Relaxed structures: amorphous Ta52Bi30Te18 oxide

A learned potential made each cell by melting and quenching, and DFT then relaxed it at 0 K.

A cell of the glass, with its volume free (Bi9O68Ta17Te6), relaxed in r2SCAN+rVV10:
100
Lattice="11.5521 0 0 0 11.5521 0 0 0 11.5521" pbc="T T T"
O 10.516 6.092 0.026
O 3.145 2.526 0.214
O 10.826 8.808 0.425
O 5.856 9.483 0.36
O 0.649 1.62 0.531
Ta 9.705 4.532 0.511
O 10.345 11.336 0.629
Ta 6.623 5.067 0.766
Bi 1.384 9.138 0.839
Te 9.234 9.804 1.194
O 8.789 2.434 1.279
O 6.186 3.385 1.517
Ta 3.328 6.474 1.482
Ta 7.219 1.513 1.56
O 5.423 6.28 1.614
O 3.796 8.353 1.569
O 7.944 11.342 1.599
O 8.242 5.318 1.736
O 1.557 7.079 1.714
Ta 2.565 1.728 1.808
O 10.883 3.97 1.834
Ta 5.512 9.061 2.218
O 2.266 11.439 2.308
O 7.327 8.408 2.416
Bi 10.864 2.037 2.602
O 4.109 1.932 2.819
O 1.407 2.712 2.848
O 5.418 10.8 2.788
O 3.329 5.26 2.943
O 0.317 9.466 2.88
O 6.754 1.598 3.449
Bi 5.29 3.36 3.767
Bi 7.25 6.82 3.878
O 5.2 8.205 3.953
Te 0.366 8.023 4.051
O 9.323 6.016 4.232
O 9.94 2.949 4.312
O 2.238 8.069 4.327
Bi 1.999 10.923 4.425
Bi 2.411 5.443 4.849
Bi 5.974 11.456 4.794
O 3.985 10.335 5.024
Ta 9.177 4.402 5.132
O 2.038 1.389 5.229
O 3.52 3.716 5.183
O 7.335 4.216 5.42
O 7.85 8.154 5.412
O 4.922 1.713 5.522
O 11.541 9.184 5.483
O 4.03 6.461 5.653
Ta 4.135 8.375 5.679
O 10.168 11.381 6.322
Te 3.219 2.139 6.449
O 7.677 1.751 6.694
O 10.027 4.584 6.746
O 5.62 8.662 6.749
O 2.774 8.685 6.941
O 7.676 10.674 6.96
Ta 7.611 8.816 7.125
Te 6.472 3.066 7.288
Ta 11.014 9.933 7.267
O 3.425 0.409 7.383
O 9.51 8.71 7.457
Ta 8.99 0.571 7.725
O 1.123 10.783 7.798
O 10.054 2.105 8.117
O 0.417 8.279 8.134
O 5.782 5.652 8.244
O 7.744 3.843 8.445
O 5.623 1.799 8.572
Ta 10.284 3.965 8.617
O 0.486 4.326 8.563
O 2.762 6.658 8.607
O 7.427 7.622 8.728
Te 2.177 8.43 8.822
O 10.124 10.862 8.789
Ta 2.445 0.099 8.984
O 3.449 4.095 9.117
O 9.315 5.68 9.061
O 7.865 0.645 9.3
O 1.736 1.765 9.27
O 6.348 10.06 9.259
Ta 7.407 5.643 9.41
Ta 4.269 5.735 9.458
Ta 6.017 0.387 9.783
O 4.079 11.428 9.933
O 4.903 7.616 10.074
Bi 10.53 7.681 10.125
Ta 6.504 8.545 10.434
O 10.374 3.498 10.537
Bi 1.83 3.672 10.457
O 1.198 7.831 10.501
O 1.126 10.963 10.507
O 5.722 4.94 10.566
Te 11.255 0.675 10.754
O 7.993 4.411 10.969
O 7.319 6.814 11.052
O 8.42 9.298 11.131
O 3.28 5.688 11.326
O 6.203 1.091 11.505

A cell of the glass, with its volume free (Bi10O67Ta16Te6), relaxed in r2SCAN+rVV10:
99
Lattice="11.5422 0 0 0 11.5422 0 0 0 11.5422" pbc="T T T"
Te 4.609 5.989 0.028
Ta 9.201 0.542 0.145
Te 1.314 11.257 0.1
Ta 9.011 6.622 0.347
O 10.871 7.192 0.273
O 11.087 0.223 0.414
Ta 1.15 7.259 0.506
O 6.001 3.415 0.648
O 7.76 8.073 0.616
O 1.151 9.46 0.705
O 1.495 5.452 0.759
O 3.372 7.304 0.762
O 0.242 3.049 0.864
O 9.703 4.815 1.037
O 2.83 2.529 1.171
O 8.288 10.847 1.182
O 9.32 2.018 1.499
Ta 6.739 9.43 1.524
O 4.515 5.279 1.915
Ta 10.536 3.526 2.14
O 9.229 6.92 2.265
O 1.318 11.46 2.283
O 1.309 7.665 2.449
Ta 5.64 3.656 2.543
O 5.365 8.573 2.531
O 6.094 10.996 2.68
O 0.618 4.438 2.938
O 10.683 9.198 2.915
O 3.038 9.411 2.905
Ta 0.963 9.643 2.916
O 7.086 4.721 3.031
Bi 3.478 7.178 3.01
O 6.465 2.042 3.083
Bi 2.324 1.925 3.16
O 7.939 9.185 3.241
Bi 8.007 0.546 3.346
O 11.021 2.11 3.605
Ta 4.569 10.276 3.65
O 4.156 3.202 3.707
Ta 9.279 8.022 3.747
O 3.743 0.405 3.906
O 9.864 4.597 3.911
Ta 0.316 5.402 4.523
O 8.555 2.522 4.749
O 1.944 6.328 4.715
Ta 8.115 4.781 4.763
O 8.068 6.693 4.756
O 10.82 7.03 4.817
O 1.118 9.743 4.755
O 10.042 0.222 5.188
O 6.372 3.933 5.335
O 4.837 9.49 5.264
O 7.386 11.262 5.33
Te 10.309 2.075 5.35
O 9.638 9.13 5.45
Bi 5.611 1.902 5.57
O 0.557 4.14 5.817
Bi 3.315 4.663 5.905
O 4.945 6.065 6.349
Bi 0.143 8.543 6.29
Ta 8.787 10.589 6.383
Bi 6.098 7.912 6.48
O 8.404 4.762 6.65
O 4.365 3.011 6.861
O 6.893 2.147 7.4
O 7.789 9.404 7.451
Bi 6.22 4.429 7.586
O 10.567 10.134 7.578
O 8.979 0.534 7.692
O 0.237 6.493 7.652
O 0.133 1.216 7.802
O 2.552 8.011 7.843
O 2.722 5.02 7.884
O 7.158 6.589 8.225
Te 9.073 6.364 8.324
O 5.245 8.846 8.329
Bi 11.338 3.269 8.787
Ta 1.659 6.257 8.75
Ta 10.771 11.531 8.828
Ta 7.665 1.348 8.931
O 6.569 11.44 8.992
O 9.431 4.781 9.264
Te 3.595 8.639 9.273
O 7.035 3.26 9.579
O 4.002 6.833 9.702
Bi 7.261 9.45 9.668
O 9.866 1.712 9.77
O 0.672 10.785 9.843
O 0.903 4.955 9.943
O 9.07 7.36 9.99
O 1.372 2.468 10.116
O 9.176 10.866 10.084
O 1.615 7.648 10.231
O 3.577 4.557 10.93
O 7.593 1.339 10.986
Te 7.713 3.592 11.316
O 7.492 5.507 11.302
Ta 1.874 3.669 11.479
O 5.87 9.824 11.471

A cell of the glass, with its volume free (Bi9O68Ta17Te6), relaxed in r2SCAN+rVV10:
100
Lattice="11.4211 0 0 0 11.4211 0 0 0 11.4211" pbc="T T T"
Ta 2.006 2.581 0.616
Ta 1.216 7.988 0.65
O 4.589 10.545 0.648
O 7 5.012 0.835
O 8.879 9.703 0.79
O 1.109 9.941 1.016
Te 6.988 10.033 1.05
O 2.674 0.904 1.286
O 0.51 3.412 1.338
O 10.284 1.161 1.445
O 3.067 8.415 1.448
O 8.539 7.265 1.641
Ta 2.963 10.316 1.556
O 3.31 3.432 1.717
O 5.713 1.425 1.972
O 0.835 7.15 2.282
Ta 10.354 2.841 2.362
O 9.848 4.689 2.45
O 8.319 2.639 2.592
O 7.732 11.273 2.588
Bi 7.864 5.122 2.907
Bi 3.15 5.412 3.235
Te 8.581 8.379 3.187
Ta 7.129 1.428 3.377
Bi 3.873 1.889 3.358
O 10.432 8.733 3.391
O 3.087 10.715 3.356
O 5.822 3.016 3.883
O 11.012 2.37 3.98
Te 0.552 7.87 4.181
O 2.681 3.655 4.312
O 5.001 5.532 4.322
O 8.264 6.991 4.35
O 11.184 6.144 4.529
O 5.602 0.348 4.563
O 2.301 1.13 5.045
O 0.755 10.365 4.981
O 8.057 1.571 5.143
O 7.593 4.246 5.054
O 2.43 6.495 5.067
O 3.699 9.063 5.079
Ta 2.572 10.553 5.286
Ta 5.578 4.085 5.519
Bi 10.806 0.72 5.71
O 4.376 2.359 5.775
Bi 5.438 8.089 5.877
Ta 2.368 2.813 6.126
O 10.019 4.103 6.122
O 11.071 8.006 6.077
Te 5.491 0.487 6.441
Ta 8.332 3.093 6.402
Ta 10.994 5.692 6.387
O 1.248 4.421 6.458
O 3.857 4.537 6.641
O 6.185 10.086 6.591
O 6.438 5.68 6.653
O 3.713 11.223 6.833
Ta 2.678 6.086 6.914
O 0.872 1.708 6.983
O 6.487 3.044 6.98
O 10.308 10.438 7.066
O 3.964 7.422 7.246
O 1.91 9.487 7.154
O 9.44 6.339 7.339
O 9.431 1.803 7.395
O 0.94 6.534 7.606
Te 11.418 9.097 7.667
O 2.94 2.467 7.939
Ta 7.628 6.141 8.01
O 6.984 7.903 7.957
O 8.45 4.029 8.306
O 1.018 11.159 8.773
O 3.146 5.616 8.918
Bi 6.997 9.806 8.926
Ta 2.97 10.124 8.872
Ta 1.541 1.542 9.015
O 4.763 9.654 9.01
O 0.101 2.965 9.088
Bi 4.506 3.803 9.137
Ta 9.716 2.651 9.2
O 6.321 5.362 9.274
O 9.207 8.968 9.478
O 3.223 0.436 9.614
O 9.453 1.001 9.939
O 8.475 6.303 10.067
O 2.231 8.969 10.134
O 2.662 2.979 10.316
O 6.415 2.884 10.383
Te 3.765 6.635 10.416
Ta 7.471 4.45 10.634
O 9.189 3.629 10.803
O 0.864 1.315 10.89
O 6.988 8.654 10.896
Ta 8.957 7.944 10.968
O 4.408 5.046 11.096
O 2.061 6.462 11.238
O 6.965 11.401 11.171
Bi 10.669 11.255 11.323
Bi 5.165 1.189 11.364
O 10.863 7.901 11.357

A cell of the glass, with its volume free (Bi10O65Ta16Te5), relaxed in r2SCAN+rVV10:
96
Lattice="11.4192 0 0 0 11.4192 0 0 0 11.4192" pbc="T T T"
Ta 9.019 10.079 0.008
O 5.063 9.888 0.084
Ta 8.894 4.235 0.158
O 7.611 8.929 0.302
O 9.474 2.227 0.416
O 8.333 6.059 0.412
O 1.828 10.978 0.503
O 6.35 0.875 0.677
O 2.317 5.447 0.743
O 7.062 3.773 0.964
Te 10.694 1.081 1.3
Ta 5.619 2.67 1.334
Ta 2.006 9.402 1.519
Ta 5.222 11.001 1.572
O 9.384 11.121 1.643
O 4.059 1.077 1.684
O 9.644 4.545 1.957
O 10.083 7.577 2.021
O 4.481 6.607 2.095
O 3.66 9.906 2.347
Ta 8.939 6.252 2.473
O 7.087 6.897 2.453
O 4.635 3.803 2.574
O 1.866 7.595 2.599
O 0.554 9.977 2.569
Te 2.783 5.968 2.709
O 6.618 10.394 2.76
O 10.094 1.813 3.039
O 6.238 1.937 3.175
Ta 5.661 6.676 3.738
Te 7.812 11.367 3.881
Bi 10.862 8.676 4.05
O 9.021 9.948 4.322
Ta 5.269 3.106 4.387
O 9.186 6.247 4.352
Bi 2.325 11.202 4.37
O 6.163 5.052 4.46
O 3.787 6.609 4.46
O 3.811 1.841 4.612
O 6.062 8.259 4.656
Ta 10.586 2.247 4.795
O 1.028 2.421 4.849
O 9.82 3.845 5.24
O 0.867 9.88 5.308
O 3.946 10.201 5.259
O 6.773 10.937 5.398
O 3.823 4.123 5.477
O 9.882 0.863 5.755
O 6.316 2.636 5.86
Ta 5.493 9.512 6.05
Ta 2.669 2.68 6.089
Ta 9.06 5.423 6.242
O 1.499 7.377 6.248
O 2.098 0.709 6.33
O 10.258 8.594 6.323
Bi 3.318 6.127 6.626
O 7.693 6.721 6.651
O 4.727 7.899 6.874
Bi 9.086 10.412 6.898
O 1.726 3.995 7.029
Ta 0.635 8.787 7.07
O 8.185 4.175 7.299
O 10.491 5.727 7.313
O 6.908 9.128 7.407
O 3.769 2.033 7.553
O 4.812 10.62 7.71
O 2.133 9.916 7.839
Ta 3.065 0.196 7.946
Bi 6.506 3.109 7.912
O 5.37 5.579 7.893
Ta 6.387 7.179 7.945
O 10.922 10.488 7.993
O 7.852 1.346 8.203
Bi 0.142 4.142 8.638
O 10.499 2.138 8.767
O 0.359 8.055 8.82
O 1.779 0.848 9.179
O 1.814 5.951 9.483
O 7.384 6.84 9.499
O 5.304 8.41 9.467
Te 5.628 10.285 9.582
Ta 9.027 1.549 9.654
O 4.064 0.112 9.81
Bi 0.667 10.331 9.811
O 8.123 3.199 10.045
O 8.348 11.024 9.975
O 2.002 3.488 10.172
Te 3.106 4.965 10.493
O 10.398 4.713 10.564
Bi 0.203 7.04 10.699
O 10.516 0.268 10.854
O 10.379 8.995 10.894
Bi 2.803 1.501 11.143
O 4.488 3.065 11.246
Bi 6.471 7.177 11.384
O 1.768 8.367 11.371

A cell of the glass, with its volume free (Bi10O67Ta16Te6), relaxed in r2SCAN+rVV10:
99
Lattice="11.3498 0 0 0 11.3498 0 0 0 11.3498" pbc="T T T"
O 1.943 8.279 0.031
O 4.578 7.813 0.236
O 7.347 0.828 0.385
Bi 0.622 0.908 0.586
Bi 3.01 3.587 0.606
Ta 3.529 9.328 0.621
O 10.433 3.17 0.921
O 1.31 4.908 0.867
O 5.069 10.545 0.984
Ta 8.813 1.948 1.051
O 6.41 5.401 1.091
O 8.676 7.377 1.11
O 2.173 10.718 1.388
Bi 7.344 9.132 1.755
O 10.009 0.749 1.981
O 10.01 5.513 2.008
Te 10.333 7.648 2.042
Te 5.465 0.643 2.147
Ta 0.146 4.255 2.233
O 1.432 2.743 2.346
O 7.852 2.907 2.327
O 3.422 8.854 2.488
O 9.395 9.358 2.486
O 3.784 4.057 2.615
Bi 7.902 4.993 2.778
O 6.814 11.067 3.025
O 3.907 0.314 3.257
Ta 2.249 10.173 3.317
O 0.608 9.285 3.435
O 0.804 5.581 3.63
O 1.2 0.441 3.741
Te 3.665 5.619 3.674
O 7.156 7.761 3.655
O 10.539 3.347 3.799
Bi 10.375 10.938 3.842
O 5.569 5.55 3.879
O 9.952 7.252 3.873
Bi 2.557 2.135 4.163
O 8.178 4.048 5.001
O 4.542 7.719 4.995
Ta 11.326 6.628 5.082
Ta 6.324 6.955 5.079
O 3.313 4.649 5.243
O 2.882 9.863 5.188
O 9.19 1.223 5.609
Te 9.838 3.404 5.56
O 1.521 7.471 5.646
O 5.377 10.92 5.64
O 4.649 2.471 5.702
O 1.352 2.511 5.998
O 10.727 5.175 6.033
O 11.258 10.78 6.045
O 7.921 6.481 6.139
Ta 4.625 9.302 6.116
O 10.268 7.864 6.447
Bi 6.232 1.266 6.488
O 5.654 5.508 6.51
O 6.45 8.452 6.498
O 8.635 10.066 6.462
Ta 4.328 3.974 6.913
Bi 1.459 9.284 6.854
Ta 8.546 8.259 7.048
Ta 9.842 0.182 7.055
O 3.681 9.146 7.652
O 2.229 0.48 7.846
Ta 1.333 2.217 7.809
O 5.987 3.446 7.775
Ta 7.193 5.226 7.756
O 10.846 1.712 7.903
O 3.355 5.481 7.853
O 8.572 3.998 8.041
O 3.313 2.843 8.104
O 5.131 0.624 8.288
O 0.91 4.125 8.378
O 8.174 6.786 8.468
O 8.435 0.386 8.638
O 1.216 7.134 8.559
O 10.749 10.456 8.588
O 8.799 8.963 8.842
Te 1.995 5.538 9.134
Ta 3.51 0.774 9.367
O 6.239 5.428 9.383
Bi 9.892 3.872 9.839
Bi 6.648 1.848 9.865
O 1.855 1.752 10.037
Te 0.831 8.923 10.014
Ta 9.479 10.773 9.977
Ta 8.725 7.539 10.297
O 3.311 10.506 10.302
O 9.237 5.738 10.486
O 10.73 7.863 10.492
O 4.567 1.805 10.65
O 6.885 7.645 10.673
O 9.932 1.12 10.751
O 8.162 3.158 10.879
O 3.977 5.202 10.955
Ta 5.6 6.203 11.041
O 11.282 10.319 11.093
O 8.584 9.602 11.156

A cell of the glass, with its volume free (Bi9O68Ta17Te6), relaxed in r2SCAN+rVV10:
100
Lattice="11.4072 0 0 0 11.4072 0 0 0 11.4072" pbc="T T T"
O 9.625 3.707 0.025
Ta 0.045 3.478 0.068
O 2.647 5.534 0.157
O 4.355 8.477 0.254
O 8.764 9.71 0.344
O 11.393 9.765 0.379
Bi 7.498 3.107 0.58
O 6.842 7.292 0.603
Ta 7.111 10.956 0.602
Ta 10.129 11.359 0.726
Te 4.06 1.752 0.795
O 5.902 1.007 0.946
O 11.083 1.548 0.892
O 1.792 8.132 1.088
Ta 5.5 7.991 1.685
O 0.499 4.296 1.758
O 6.207 9.816 1.754
O 8.565 0.335 2.03
O 4.671 6.185 2.069
Bi 2.377 5.838 2.193
Ta 0.567 9.008 2.248
O 7.103 4.605 2.294
O 10.834 7.497 2.446
O 1.529 10.916 2.369
O 10.42 10.266 2.538
O 3.543 4.055 2.641
Te 8.941 7.001 2.766
O 3.983 8.4 3.075
Ta 5.492 4.761 3.159
O 6.789 7.671 3.286
Bi 10.759 3.487 3.654
Ta 1.323 0.604 3.848
O 1.407 2.593 3.768
O 9.416 5.507 3.837
O 10.845 1.085 3.88
O 5.229 2.984 3.94
O 1.536 8.713 3.861
Ta 9.212 11.199 3.855
O 7.686 10.122 3.98
O 3.195 1.006 4.125
Ta 3.362 2.95 4.362
O 9.077 7.974 4.4
O 8.316 1.242 4.729
Te 3.364 9.091 4.677
O 5.675 5.554 4.781
O 2.593 4.652 5.032
Ta 7.116 8.599 5.037
O 5.232 8.494 5.359
O 9.998 10.42 5.442
O 1.198 11.074 5.523
O 11.149 4.412 5.558
O 5.57 1.015 5.994
Bi 9.785 6.263 6.021
O 2.807 7.75 5.981
O 7.489 7.095 6.213
O 3.407 2.67 6.293
Ta 7.384 0.902 6.354
O 0.065 8.412 6.394
O 7.162 10.017 6.461
Bi 5.385 6.43 6.773
Te 11.404 10.271 6.793
Bi 1.707 4.208 6.911
O 7.92 2.451 7.108
Te 4.001 0.894 7.222
O 0.348 6.243 7.627
Ta 1.668 7.75 7.573
O 1.774 9.661 7.744
O 2.811 5.994 7.793
O 6.138 4.731 8.007
O 7.929 0.116 8.119
O 4.999 10.747 8.144
O 2.288 1.584 8.42
O 5.024 1.977 8.367
O 9.288 5.664 8.411
O 6.035 8.127 8.358
Ta 6.633 9.881 8.427
O 8.511 9.054 9.008
Bi 8.938 1.72 9.132
O 11.274 8.208 9.111
O 3.636 4.04 9.239
Ta 5.572 3.563 9.331
Ta 10.7 6.289 9.377
O 2.413 7.642 9.47
O 0.111 2.378 9.77
Ta 3.256 5.795 9.834
O 7.043 2.34 9.855
O 4.957 6.318 9.972
Bi 7.175 6.65 10
O 10.337 11.028 10.046
Te 1.585 1.134 10.075
O 0.385 5.007 10.246
Ta 9.89 9.147 10.217
O 6.538 10.369 10.344
O 6.841 4.639 10.621
O 3.605 0.547 10.824
O 9.706 7.169 10.771
Bi 2.618 9.288 10.895
O 8.571 0.855 11.178
O 2.041 2.537 11.348
O 4.936 3.177 11.364
